Relaxed structures: P-4m2 Ga2AsP(100) [zincblende (110)] on P63/mmc BN(0001)

4 cells of Ga2AsP(100) on 15 of BN(0001), with [010] along [11-20]; the film is strained by −2.6% and −4.1% in the plane and +1.9% along its normal. The learned potential PET-MAD placed the film on the substrate, for up to three pairs of terminations. DFT then relaxed up to 6 Å on each side of the interface, with the rest of the substrate held and the rest of the film rigid, and the same atoms of each slab alone.

The interface (24 As, 90 B, 48 Ga, 90 N and 24 P atoms), relaxed in r2SCAN+rVV10:
276
Lattice="-7.5069 0 0 3.7534 -10.8352 0 0 0 56" pbc="T T F"
N -2.486 -10.113 6.799
N 0.016 -10.113 6.799
N 2.519 -10.113 6.799
B -3.737 -9.39 6.8
B -1.235 -9.39 6.8
B 1.268 -9.39 6.8
N -3.737 -7.946 6.799
N -1.235 -7.946 6.799
N 1.268 -7.946 6.799
B -4.988 -7.223 6.8
B -2.486 -7.223 6.8
B 0.017 -7.223 6.8
N -4.988 -5.779 6.799
N -2.486 -5.779 6.799
N 0.016 -5.779 6.799
B -3.737 -5.056 6.8
B -1.235 -5.056 6.8
B 1.268 -5.056 6.8
N -6.239 -3.611 6.799
N -3.737 -3.611 6.799
N -1.235 -3.611 6.799
B -4.988 -2.889 6.8
B -2.486 -2.889 6.8
B 0.017 -2.889 6.8
N -4.988 -1.444 6.799
N -2.486 -1.444 6.799
N 0.016 -1.444 6.799
B -6.239 -0.722 6.8
B -3.737 -0.722 6.8
B -1.234 -0.722 6.8
B -2.512 -10.122 10.122
B -0.01 -10.122 10.122
B 2.493 -10.122 10.122
N -3.763 -9.4 10.122
N -1.261 -9.4 10.122
N 1.241 -9.4 10.122
B -3.763 -7.955 10.122
B -1.261 -7.955 10.122
B 1.242 -7.955 10.122
N -2.512 -7.233 10.122
N -0.01 -7.233 10.122
N 2.493 -7.233 10.122
B -5.014 -5.788 10.122
B -2.512 -5.788 10.122
B -0.01 -5.788 10.122
N -3.763 -5.066 10.122
N -1.261 -5.066 10.122
N 1.241 -5.066 10.122
B -3.763 -3.621 10.122
B -1.261 -3.621 10.122
B 1.242 -3.621 10.122
N -5.014 -2.898 10.122
N -2.512 -2.898 10.122
N -0.01 -2.898 10.122
B -5.014 -1.454 10.122
B -2.512 -1.454 10.122
B -0.01 -1.454 10.122
N -6.266 -0.732 10.122
N -3.763 -0.732 10.122
N -1.261 -0.732 10.122
N -2.502 -10.113 13.491
N 0 -10.113 13.491
N 2.502 -10.113 13.491
B -3.753 -9.39 13.491
B -1.251 -9.39 13.491
B 1.251 -9.39 13.491
N -3.753 -7.946 13.491
N -1.251 -7.946 13.491
N 1.251 -7.946 13.491
B -2.502 -7.223 13.491
B 0 -7.223 13.491
B 2.502 -7.223 13.491
N -5.005 -5.779 13.491
N -2.502 -5.779 13.491
N 0 -5.779 13.491
B -3.753 -5.056 13.491
B -1.251 -5.056 13.491
B 1.251 -5.056 13.491
N -3.753 -3.612 13.491
N -1.251 -3.612 13.491
N 1.251 -3.612 13.491
B -5.005 -2.889 13.491
B -2.502 -2.889 13.491
B 0 -2.889 13.491
N -5.005 -1.445 13.491
N -2.502 -1.445 13.491
N 0 -1.445 13.491
B -6.256 -0.722 13.491
B -3.753 -0.722 13.491
B -1.251 -0.722 13.491
B -2.502 -10.113 16.727
B 0 -10.113 16.727
B 2.502 -10.113 16.727
N -3.753 -9.39 16.727
N -1.251 -9.39 16.727
N 1.251 -9.39 16.727
B -3.753 -7.946 16.727
B -1.251 -7.946 16.727
B 1.251 -7.946 16.727
N -2.502 -7.223 16.727
N 0 -7.223 16.727
N 2.502 -7.223 16.727
B -5.005 -5.779 16.727
B -2.502 -5.779 16.727
B 0 -5.779 16.727
N -3.753 -5.056 16.727
N -1.251 -5.056 16.727
N 1.251 -5.056 16.727
B -3.753 -3.612 16.727
B -1.251 -3.612 16.727
B 1.251 -3.612 16.727
N -5.005 -2.889 16.727
N -2.502 -2.889 16.727
N 0 -2.889 16.727
B -5.005 -1.445 16.727
B -2.502 -1.445 16.727
B 0 -1.445 16.727
N -6.256 -0.722 16.727
N -3.753 -0.722 16.727
N -1.251 -0.722 16.727
N -2.483 -10.11 20.062
N 0.019 -10.11 20.063
N 2.521 -10.11 20.062
B -3.735 -9.388 20.061
B -1.232 -9.388 20.062
B 1.27 -9.387 20.062
N -3.735 -7.943 20.062
N -1.233 -7.943 20.062
N 1.27 -7.943 20.062
B -4.986 -7.22 20.062
B -2.484 -7.22 20.062
B 0.019 -7.221 20.062
N -4.986 -5.776 20.061
N -2.483 -5.776 20.061
N 0.019 -5.776 20.061
B -3.734 -5.054 20.062
B -1.232 -5.053 20.062
B 1.27 -5.054 20.062
N -6.237 -3.609 20.061
N -3.735 -3.609 20.063
N -1.233 -3.608 20.061
B -4.986 -2.886 20.061
B -2.484 -2.886 20.061
B 0.018 -2.886 20.06
N -4.985 -1.442 20.061
N -2.484 -1.442 20.061
N 0.019 -1.442 20.06
B -6.237 -0.72 20.062
B -3.734 -0.719 20.061
B -1.233 -0.72 20.062
B -2.474 -10.104 23.383
B 0.027 -10.104 23.389
B 2.529 -10.104 23.382
N -3.726 -9.38 23.407
N -1.224 -9.38 23.393
N 1.278 -9.38 23.396
B -3.727 -7.933 23.393
B -1.225 -7.934 23.392
B 1.278 -7.934 23.392
N -4.978 -7.213 23.384
N -2.476 -7.213 23.385
N 0.027 -7.212 23.394
B -4.978 -5.769 23.387
B -2.474 -5.768 23.384
B 0.028 -5.768 23.372
N -3.726 -5.046 23.395
N -1.223 -5.045 23.36
N 1.278 -5.044 23.365
B -6.228 -3.601 23.385
B -3.726 -3.601 23.397
B -1.225 -3.602 23.382
N -4.977 -2.878 23.402
N -2.475 -2.878 23.401
N 0.027 -2.878 23.398
B -4.978 -1.433 23.387
B -2.475 -1.433 23.384
B 0.027 -1.432 23.369
N -6.229 -0.712 23.356
N -3.726 -0.712 23.387
N -1.224 -0.711 23.35
P -5.498 -5.468 26.733
P -1.745 -5.47 26.731
P -5.494 -0.052 26.735
P -1.751 -0.052 26.739
Ga -3.622 -9.702 27.28
Ga 0.131 -9.696 27.295
Ga -3.621 -4.282 27.284
Ga 0.131 -4.28 27.282
As -3.624 -7.97 28.926
As 0.131 -7.963 28.934
Ga -1.749 -6.495 28.871
Ga 2.01 -6.494 28.872
As -3.623 -2.552 28.93
As 0.13 -2.552 28.93
Ga -5.5 -1.079 28.872
Ga -1.747 -1.079 28.875
P -1.749 -10.695 30.913
P 2.006 -10.694 30.914
Ga -3.624 -9.329 30.934
Ga 0.128 -9.33 30.936
P -5.501 -5.277 30.914
P -1.749 -5.277 30.913
Ga -3.625 -3.912 30.936
Ga 0.129 -3.913 30.936
As -3.626 -7.971 32.92
As 0.127 -7.971 32.92
Ga -1.75 -6.519 32.92
Ga 2.004 -6.519 32.92
As -3.626 -2.553 32.92
As 0.127 -2.553 32.92
Ga -5.503 -1.102 32.92
Ga -1.75 -1.102 32.92
P -1.749 -10.68 34.913
P 2.004 -10.68 34.913
Ga -3.626 -9.325 34.913
Ga 0.128 -9.325 34.913
P -5.503 -5.262 34.913
P -1.749 -5.262 34.913
Ga -3.626 -3.908 34.913
Ga 0.128 -3.908 34.913
As -3.626 -7.971 36.907
As 0.127 -7.971 36.907
Ga -1.75 -6.519 36.907
Ga 2.004 -6.519 36.907
As -3.626 -2.553 36.907
As 0.127 -2.553 36.907
Ga -5.503 -1.102 36.907
Ga -1.75 -1.102 36.907
P -1.749 -10.68 38.9
P 2.004 -10.68 38.9
Ga -3.626 -9.325 38.9
Ga 0.128 -9.325 38.9
P -5.503 -5.262 38.9
P -1.749 -5.262 38.9
Ga -3.626 -3.908 38.9
Ga 0.128 -3.908 38.9
As -3.626 -7.971 40.894
As 0.127 -7.971 40.894
Ga -1.75 -6.519 40.894
Ga 2.004 -6.519 40.894
As -3.626 -2.553 40.894
As 0.127 -2.553 40.894
Ga -5.503 -1.102 40.894
Ga -1.75 -1.102 40.894
P -1.749 -10.68 42.887
P 2.004 -10.68 42.887
Ga -3.626 -9.325 42.887
Ga 0.128 -9.325 42.887
P -5.503 -5.262 42.887
P -1.749 -5.262 42.887
Ga -3.626 -3.908 42.887
Ga 0.128 -3.908 42.887
Ga -1.746 -6.551 44.841
Ga 2.008 -6.551 44.841
Ga -5.499 -1.133 44.841
Ga -1.746 -1.133 44.841
As -3.623 -8.013 44.916
As 0.131 -8.013 44.916
As -3.623 -2.595 44.916
As 0.131 -2.595 44.916
P -1.745 -10.691 46.816
P 2.009 -10.691 46.816
P -5.498 -5.273 46.816
P -1.745 -5.273 46.816
Ga -3.62 -9.323 47
Ga 0.133 -9.323 47
Ga -3.62 -3.905 47
Ga 0.133 -3.905 47
Ga -1.751 -6.959 48.403
Ga 2.002 -6.959 48.403
Ga -5.505 -1.542 48.403
Ga -1.751 -1.542 48.403
As -3.627 -8.17 49.181
As 0.126 -8.17 49.181
As -3.627 -2.753 49.181
As 0.126 -2.753 49.181

The strained slab of P-4m2 Ga2AsP(100) [zincblende (110)] alone (24 As, 48 Ga and 24 P atoms), relaxed in r2SCAN+rVV10:
96
Lattice="-7.5069 0 0 3.7534 -10.8352 0 0 0 35.84" pbc="T T F"
P -5.502 -5.47 6.687
P -1.749 -5.47 6.687
P -5.502 -0.053 6.686
P -1.748 -0.052 6.687
Ga -3.625 -9.713 7.263
Ga 0.128 -9.713 7.263
Ga -3.625 -4.295 7.263
Ga 0.128 -4.295 7.263
Ga -1.748 -6.505 8.823
Ga 2.005 -6.505 8.823
Ga -5.502 -1.087 8.823
Ga -1.748 -1.087 8.823
As -3.625 -7.974 8.895
As 0.129 -7.974 8.895
As -3.625 -2.557 8.895
As 0.129 -2.557 8.895
P -1.748 -10.705 10.868
P 2.005 -10.705 10.868
Ga -3.625 -9.341 10.895
Ga 0.128 -9.341 10.895
P -5.502 -5.287 10.868
P -1.748 -5.287 10.868
Ga -3.625 -3.923 10.895
Ga 0.128 -3.923 10.895
As -3.626 -7.981 12.876
As 0.127 -7.981 12.876
Ga -1.749 -6.53 12.876
Ga 2.004 -6.53 12.876
As -3.626 -2.564 12.876
As 0.128 -2.564 12.876
Ga -5.503 -1.112 12.876
Ga -1.749 -1.112 12.876
P -1.749 -10.69 14.87
P 2.005 -10.69 14.87
Ga -3.625 -9.336 14.87
Ga 0.128 -9.336 14.87
P -5.502 -5.273 14.87
P -1.749 -5.273 14.87
Ga -3.625 -3.918 14.87
Ga 0.128 -3.918 14.87
As -3.626 -7.981 16.863
As 0.127 -7.981 16.863
Ga -1.749 -6.53 16.863
Ga 2.004 -6.53 16.863
As -3.626 -2.564 16.863
As 0.128 -2.564 16.863
Ga -5.503 -1.112 16.863
Ga -1.749 -1.112 16.863
P -1.749 -10.69 18.857
P 2.005 -10.69 18.857
Ga -3.625 -9.336 18.857
Ga 0.128 -9.336 18.857
P -5.502 -5.273 18.857
P -1.749 -5.273 18.857
Ga -3.625 -3.918 18.857
Ga 0.128 -3.918 18.857
As -3.626 -7.981 20.85
As 0.127 -7.981 20.85
Ga -1.749 -6.53 20.85
Ga 2.004 -6.53 20.85
As -3.626 -2.564 20.85
As 0.128 -2.564 20.85
Ga -5.503 -1.112 20.85
Ga -1.749 -1.112 20.85
P -1.749 -10.69 22.844
P 2.005 -10.69 22.844
Ga -3.625 -9.336 22.843
Ga 0.128 -9.336 22.843
P -5.502 -5.273 22.844
P -1.749 -5.273 22.844
Ga -3.625 -3.918 22.843
Ga 0.128 -3.918 22.843
Ga -1.745 -6.561 24.797
Ga 2.008 -6.561 24.797
Ga -5.498 -1.144 24.797
Ga -1.745 -1.144 24.797
As -3.622 -8.023 24.872
As 0.131 -8.023 24.872
As -3.622 -2.606 24.872
As 0.131 -2.606 24.872
P -1.744 -10.701 26.772
P 2.009 -10.701 26.772
P -5.498 -5.284 26.772
P -1.744 -5.284 26.772
Ga -3.62 -9.334 26.957
Ga 0.134 -9.334 26.957
Ga -3.62 -3.916 26.957
Ga 0.134 -3.916 26.957
Ga -1.751 -6.97 28.36
Ga 2.003 -6.97 28.36
Ga -5.504 -1.552 28.36
Ga -1.751 -1.552 28.36
As -3.627 -8.181 29.138
As 0.127 -8.181 29.138
As -3.627 -2.763 29.138
As 0.127 -2.763 29.138

The interface (24 As, 90 B, 48 Ga, 90 N and 24 P atoms), relaxed in r2SCAN+rVV10:
276
Lattice="-7.5069 0 0 3.7534 -10.8352 0 0 0 56" pbc="T T F"
N -2.486 -10.113 6.76
N 0.016 -10.113 6.76
N 2.519 -10.113 6.76
B -3.737 -9.39 6.76
B -1.235 -9.39 6.76
B 1.268 -9.39 6.76
N -3.737 -7.946 6.76
N -1.235 -7.946 6.76
N 1.268 -7.946 6.76
B -4.988 -7.223 6.76
B -2.486 -7.223 6.76
B 0.017 -7.223 6.76
N -4.988 -5.779 6.76
N -2.486 -5.779 6.76
N 0.016 -5.779 6.76
B -3.737 -5.056 6.76
B -1.235 -5.056 6.76
B 1.268 -5.056 6.76
N -6.239 -3.611 6.76
N -3.737 -3.611 6.76
N -1.235 -3.611 6.76
B -4.988 -2.889 6.76
B -2.486 -2.889 6.76
B 0.017 -2.889 6.76
N -4.988 -1.444 6.76
N -2.486 -1.444 6.76
N 0.016 -1.444 6.76
B -6.239 -0.722 6.76
B -3.737 -0.722 6.76
B -1.234 -0.722 6.76
B -2.512 -10.122 10.083
B -0.01 -10.122 10.083
B 2.493 -10.122 10.083
N -3.763 -9.4 10.083
N -1.261 -9.4 10.083
N 1.241 -9.4 10.083
B -3.763 -7.955 10.083
B -1.261 -7.955 10.083
B 1.242 -7.955 10.083
N -2.512 -7.233 10.083
N -0.01 -7.233 10.083
N 2.493 -7.233 10.083
B -5.014 -5.788 10.083
B -2.512 -5.788 10.083
B -0.01 -5.788 10.083
N -3.763 -5.066 10.083
N -1.261 -5.066 10.083
N 1.241 -5.066 10.083
B -3.763 -3.621 10.083
B -1.261 -3.621 10.083
B 1.242 -3.621 10.083
N -5.014 -2.898 10.083
N -2.512 -2.898 10.083
N -0.01 -2.898 10.083
B -5.014 -1.454 10.083
B -2.512 -1.454 10.083
B -0.01 -1.454 10.083
N -6.266 -0.732 10.083
N -3.763 -0.732 10.083
N -1.261 -0.732 10.083
N -2.502 -10.113 13.452
N 0 -10.113 13.452
N 2.502 -10.113 13.452
B -3.753 -9.39 13.452
B -1.251 -9.39 13.452
B 1.251 -9.39 13.452
N -3.753 -7.946 13.452
N -1.251 -7.946 13.452
N 1.251 -7.946 13.452
B -2.502 -7.223 13.452
B 0 -7.223 13.452
B 2.502 -7.223 13.452
N -5.005 -5.779 13.452
N -2.502 -5.779 13.452
N 0 -5.779 13.452
B -3.753 -5.056 13.452
B -1.251 -5.056 13.452
B 1.251 -5.056 13.452
N -3.753 -3.612 13.452
N -1.251 -3.612 13.452
N 1.251 -3.612 13.452
B -5.005 -2.889 13.452
B -2.502 -2.889 13.452
B 0 -2.889 13.452
N -5.005 -1.445 13.452
N -2.502 -1.445 13.452
N 0 -1.445 13.452
B -6.256 -0.722 13.452
B -3.753 -0.722 13.452
B -1.251 -0.722 13.452
B -2.502 -10.113 16.687
B 0 -10.113 16.687
B 2.502 -10.113 16.687
N -3.753 -9.39 16.687
N -1.251 -9.39 16.687
N 1.251 -9.39 16.687
B -3.753 -7.946 16.687
B -1.251 -7.946 16.687
B 1.251 -7.946 16.687
N -2.502 -7.223 16.687
N 0 -7.223 16.687
N 2.502 -7.223 16.687
B -5.005 -5.779 16.687
B -2.502 -5.779 16.687
B 0 -5.779 16.687
N -3.753 -5.056 16.687
N -1.251 -5.056 16.687
N 1.251 -5.056 16.687
B -3.753 -3.612 16.687
B -1.251 -3.612 16.687
B 1.251 -3.612 16.687
N -5.005 -2.889 16.687
N -2.502 -2.889 16.687
N 0 -2.889 16.687
B -5.005 -1.445 16.687
B -2.502 -1.445 16.687
B 0 -1.445 16.687
N -6.256 -0.722 16.687
N -3.753 -0.722 16.687
N -1.251 -0.722 16.687
N -2.494 -10.094 20.038
N 0.008 -10.095 20.037
N 2.51 -10.094 20.037
B -3.745 -9.372 20.037
B -1.243 -9.372 20.037
B 1.259 -9.372 20.036
N -3.745 -7.927 20.037
N -1.243 -7.927 20.037
N 1.259 -7.927 20.037
B -4.997 -7.205 20.036
B -2.494 -7.205 20.036
B 0.008 -7.205 20.036
N -4.997 -5.76 20.035
N -2.495 -5.761 20.035
N 0.008 -5.76 20.035
B -3.745 -5.038 20.035
B -1.243 -5.038 20.035
B 1.259 -5.038 20.035
N -6.247 -3.593 20.036
N -3.745 -3.593 20.035
N -1.243 -3.593 20.035
B -4.996 -2.871 20.035
B -2.494 -2.87 20.034
B 0.008 -2.871 20.035
N -4.997 -1.426 20.036
N -2.494 -1.426 20.035
N 0.008 -1.426 20.036
B -6.248 -0.704 20.036
B -3.746 -0.704 20.036
B -1.243 -0.704 20.036
N -3.747 -5.015 23.343
N -1.245 -5.015 23.345
N -3.746 -0.681 23.344
N -1.245 -0.682 23.346
B -2.495 -10.073 23.375
B 0.007 -10.073 23.367
B 2.51 -10.073 23.367
N -3.746 -9.349 23.377
N -1.244 -9.349 23.378
N 1.258 -9.35 23.384
B -3.747 -7.904 23.381
B -1.244 -7.904 23.381
B 1.258 -7.904 23.38
N -4.998 -7.182 23.378
N -2.495 -7.182 23.386
N 0.007 -7.182 23.379
B -4.998 -5.738 23.367
B -2.496 -5.737 23.357
B 0.006 -5.738 23.368
N 1.258 -5.015 23.371
B -6.249 -3.571 23.375
B -3.747 -3.571 23.362
B -1.244 -3.571 23.363
N -4.998 -2.848 23.38
N -2.496 -2.848 23.375
N 0.007 -2.848 23.38
B -4.997 -1.402 23.368
B -2.496 -1.402 23.354
B 0.006 -1.403 23.369
N -6.249 -0.681 23.374
As -0.584 -10.62 26.785
As 3.179 -10.62 26.784
As -4.335 -5.215 26.781
As -0.577 -5.216 26.782
Ga -2.456 -3.992 27.545
Ga -2.456 -9.397 27.561
Ga 1.298 -9.405 27.552
Ga 1.297 -3.991 27.552
Ga -4.332 -6.346 28.975
Ga -0.575 -6.346 28.976
Ga -4.33 -0.932 28.969
Ga -0.577 -0.931 28.969
P -2.454 -7.716 29.148
P 1.3 -7.723 29.142
P -6.207 -2.305 29.138
P -2.453 -2.308 29.135
As -0.575 -10.466 31.052
As 3.177 -10.466 31.052
Ga -2.453 -8.999 31.13
Ga 1.301 -8.998 31.129
As -4.329 -5.044 31.055
As -0.575 -5.044 31.055
Ga -6.206 -3.577 31.128
Ga -2.452 -3.578 31.127
P -2.453 -7.72 33.089
P 1.301 -7.72 33.089
Ga -4.329 -6.366 33.089
Ga -0.576 -6.366 33.089
P -6.206 -2.303 33.089
P -2.453 -2.303 33.089
Ga -4.329 -0.948 33.089
Ga -0.576 -0.948 33.089
As -0.576 -10.429 35.083
As 3.177 -10.429 35.083
Ga -2.453 -8.977 35.083
Ga 1.3 -8.977 35.083
As -4.33 -5.011 35.083
As -0.576 -5.011 35.083
Ga -6.206 -3.56 35.083
Ga -2.453 -3.56 35.083
P -2.453 -7.72 37.076
P 1.301 -7.72 37.076
Ga -4.329 -6.366 37.076
Ga -0.576 -6.366 37.076
P -6.206 -2.303 37.076
P -2.453 -2.303 37.076
Ga -4.329 -0.948 37.076
Ga -0.576 -0.948 37.076
As -0.576 -10.429 39.07
As 3.177 -10.429 39.07
Ga -2.453 -8.977 39.07
Ga 1.3 -8.977 39.07
As -4.33 -5.011 39.07
As -0.576 -5.011 39.07
Ga -6.206 -3.56 39.07
Ga -2.453 -3.56 39.07
P -2.453 -7.72 41.063
P 1.301 -7.72 41.063
Ga -4.329 -6.366 41.063
Ga -0.576 -6.366 41.063
P -6.206 -2.303 41.063
P -2.453 -2.303 41.063
Ga -4.329 -0.948 41.063
Ga -0.576 -0.948 41.063
As -0.576 -10.429 43.057
As 3.177 -10.429 43.057
Ga -2.453 -8.977 43.057
Ga 1.3 -8.977 43.057
As -4.33 -5.011 43.057
As -0.576 -5.011 43.057
Ga -6.206 -3.56 43.057
Ga -2.453 -3.56 43.057
Ga -4.327 -6.376 45.033
Ga -0.574 -6.376 45.033
Ga -4.327 -0.958 45.033
Ga -0.574 -0.958 45.033
P -2.451 -7.738 45.056
P 1.302 -7.738 45.056
P -6.205 -2.32 45.056
P -2.451 -2.32 45.056
As -0.572 -10.426 47.029
As 3.182 -10.426 47.029
As -4.325 -5.009 47.029
As -0.572 -5.009 47.029
Ga -2.448 -8.965 47.1
Ga 1.306 -8.965 47.1
Ga -6.201 -3.547 47.1
Ga -2.448 -3.547 47.1
Ga -4.33 -6.742 48.664
Ga -0.577 -6.742 48.664
Ga -4.33 -1.325 48.664
Ga -0.577 -1.325 48.664
P -2.453 -7.914 49.232
P 1.301 -7.914 49.232
P -6.206 -2.496 49.232
P -2.453 -2.496 49.232

The strained slab of P-4m2 Ga2AsP(100) [zincblende (110)] alone (24 As, 48 Ga and 24 P atoms), relaxed in r2SCAN+rVV10:
96
Lattice="-7.5069 0 0 3.7534 -10.8352 0 0 0 35.84" pbc="T T F"
As -0.572 -10.625 6.691
As 3.181 -10.625 6.691
As -4.325 -5.207 6.691
As -0.572 -5.207 6.691
Ga -2.449 -9.415 7.476
Ga 1.304 -9.415 7.476
Ga -2.449 -3.997 7.475
Ga 1.305 -3.997 7.475
Ga -4.324 -6.354 8.875
Ga -0.57 -6.354 8.875
Ga -4.324 -0.936 8.876
Ga -0.571 -0.937 8.876
P -2.447 -7.725 9.054
P 1.306 -7.725 9.055
P -6.2 -2.308 9.054
P -2.447 -2.308 9.054
As -0.571 -10.468 10.958
As 3.183 -10.468 10.958
Ga -2.447 -9.002 11.038
Ga 1.306 -9.002 11.038
As -4.324 -5.051 10.958
As -0.571 -5.051 10.958
Ga -6.201 -3.584 11.038
Ga -2.447 -3.584 11.038
P -2.447 -7.723 12.995
P 1.306 -7.723 12.995
Ga -4.324 -6.368 12.994
Ga -0.57 -6.368 12.994
P -6.201 -2.305 12.995
P -2.447 -2.305 12.995
Ga -4.324 -0.951 12.994
Ga -0.57 -0.951 12.994
As -0.571 -10.431 14.988
As 3.182 -10.431 14.988
Ga -2.448 -8.98 14.988
Ga 1.306 -8.98 14.988
As -4.325 -5.014 14.988
As -0.571 -5.014 14.988
Ga -6.201 -3.562 14.988
Ga -2.448 -3.562 14.988
P -2.447 -7.723 16.982
P 1.306 -7.723 16.982
Ga -4.324 -6.368 16.981
Ga -0.57 -6.368 16.981
P -6.201 -2.305 16.982
P -2.447 -2.305 16.982
Ga -4.324 -0.951 16.981
Ga -0.57 -0.951 16.981
As -0.571 -10.431 18.975
As 3.182 -10.431 18.975
Ga -2.448 -8.98 18.975
Ga 1.306 -8.98 18.975
As -4.325 -5.014 18.975
As -0.571 -5.014 18.975
Ga -6.201 -3.562 18.975
Ga -2.448 -3.562 18.975
P -2.447 -7.723 20.969
P 1.306 -7.723 20.969
Ga -4.324 -6.368 20.968
Ga -0.57 -6.368 20.968
P -6.201 -2.305 20.969
P -2.447 -2.305 20.969
Ga -4.324 -0.951 20.968
Ga -0.57 -0.951 20.968
As -0.571 -10.431 22.962
As 3.182 -10.431 22.962
Ga -2.448 -8.98 22.962
Ga 1.306 -8.98 22.962
As -4.325 -5.014 22.962
As -0.571 -5.014 22.962
Ga -6.201 -3.562 22.962
Ga -2.448 -3.562 22.962
Ga -4.322 -6.378 24.939
Ga -0.569 -6.378 24.939
Ga -4.322 -0.961 24.939
Ga -0.569 -0.961 24.939
P -2.446 -7.74 24.962
P 1.307 -7.74 24.962
P -6.2 -2.323 24.962
P -2.446 -2.323 24.962
As -0.567 -10.429 26.934
As 3.187 -10.429 26.934
As -4.32 -5.011 26.934
As -0.567 -5.011 26.934
Ga -2.443 -8.967 27.005
Ga 1.311 -8.967 27.005
Ga -6.196 -3.55 27.005
Ga -2.443 -3.55 27.005
Ga -4.325 -6.745 28.57
Ga -0.572 -6.745 28.57
Ga -4.325 -1.327 28.57
Ga -0.572 -1.327 28.57
P -2.447 -7.916 29.137
P 1.306 -7.916 29.137
P -6.201 -2.499 29.137
P -2.447 -2.499 29.137
